Relaxed structures: Mg0.3125Zn0.6875O/ZnO on GaN(0001)

Each layer is strained to the substrate's lattice, and an alloy is one quasirandom cell.

A superlattice of the two layers (Mg7O48Zn41), relaxed in r2SCAN:
96
Lattice="6.364 0 0 -3.182 5.5114 0 0 0 31.6597" pbc="T T T"
O 3.189 1.83 0.643
O -1.593 4.592 0.643
O 1.586 4.604 0.644
O -0.017 1.828 0.65
Zn 1.59 0.925 1.311
Mg 4.763 0.916 1.305
Zn 0.003 3.671 1.315
Zn 3.172 3.669 1.306
O 1.578 0.927 3.279
O 4.79 0.928 3.257
O 0.001 3.66 3.28
O 3.18 3.675 3.274
Zn 3.189 1.826 3.942
Zn -1.585 4.597 3.943
Zn 1.584 4.606 3.947
Mg -0.003 1.836 3.951
O 0 1.837 5.903
O 3.184 1.834 5.911
O -1.589 4.593 5.914
O 1.59 4.595 5.916
Zn 1.59 0.922 6.599
Zn 4.775 0.923 6.606
Zn 0 3.669 6.604
Zn 3.183 3.67 6.592
O 1.58 0.909 8.562
O 4.791 0.908 8.571
O 0.001 3.671 8.566
O 3.185 3.687 8.557
Mg 0.007 1.846 9.207
Zn 3.182 1.837 9.207
Mg -1.582 4.587 9.2
Mg 1.587 4.581 9.201
O -0.019 1.827 11.164
O 3.19 1.829 11.182
O -1.591 4.591 11.156
O 1.587 4.606 11.156
Mg 4.768 0.912 11.849
Zn 3.173 3.677 11.845
Zn 1.584 0.92 11.852
Zn 0.006 3.671 11.853
O 1.579 0.927 13.818
O 4.79 0.928 13.799
O 0.002 3.661 13.817
O 3.181 3.675 13.811
Mg -0.001 1.837 14.487
Zn 3.19 1.827 14.48
Zn -1.584 4.597 14.48
Zn 1.585 4.605 14.486
O 0 1.838 16.437
O 3.183 1.836 16.449
O -1.59 4.594 16.449
O 1.59 4.595 16.452
Zn 1.587 0.922 17.131
Zn 4.778 0.923 17.134
Zn 0 3.67 17.133
Zn 3.183 3.674 17.128
O 1.591 0.919 19.096
O 4.773 0.92 19.098
O 0 3.675 19.097
O 3.182 3.675 19.093
Zn 0.001 1.838 19.777
Zn 3.182 1.838 19.776
Zn -1.591 4.594 19.776
Zn 1.591 4.593 19.776
O 0 1.838 21.74
O 3.182 1.838 21.74
O -1.591 4.593 21.739
O 1.591 4.593 21.74
Zn 1.591 0.919 22.418
Zn 4.773 0.919 22.418
Zn 0 3.675 22.418
Zn 3.182 3.675 22.418
O 1.591 0.919 24.38
O 4.773 0.919 24.379
O 0 3.675 24.38
O 3.182 3.675 24.38
Zn 0 1.838 25.054
Zn 3.182 1.838 25.055
Zn -1.591 4.593 25.054
Zn 1.591 4.594 25.055
O -0.001 1.837 27.017
O 3.182 1.837 27.018
O -1.591 4.593 27.017
O 1.591 4.594 27.018
Zn 1.59 0.919 27.695
Zn 4.773 0.919 27.698
Zn 0 3.674 27.695
Zn 3.182 3.675 27.694
O 1.589 0.919 29.659
O 4.772 0.919 29.664
O -0.001 3.673 29.658
O 3.181 3.675 29.658
Zn 0.002 1.84 30.345
Zn 3.178 1.839 30.338
Zn -1.591 4.593 30.338
Zn 1.589 4.589 30.341
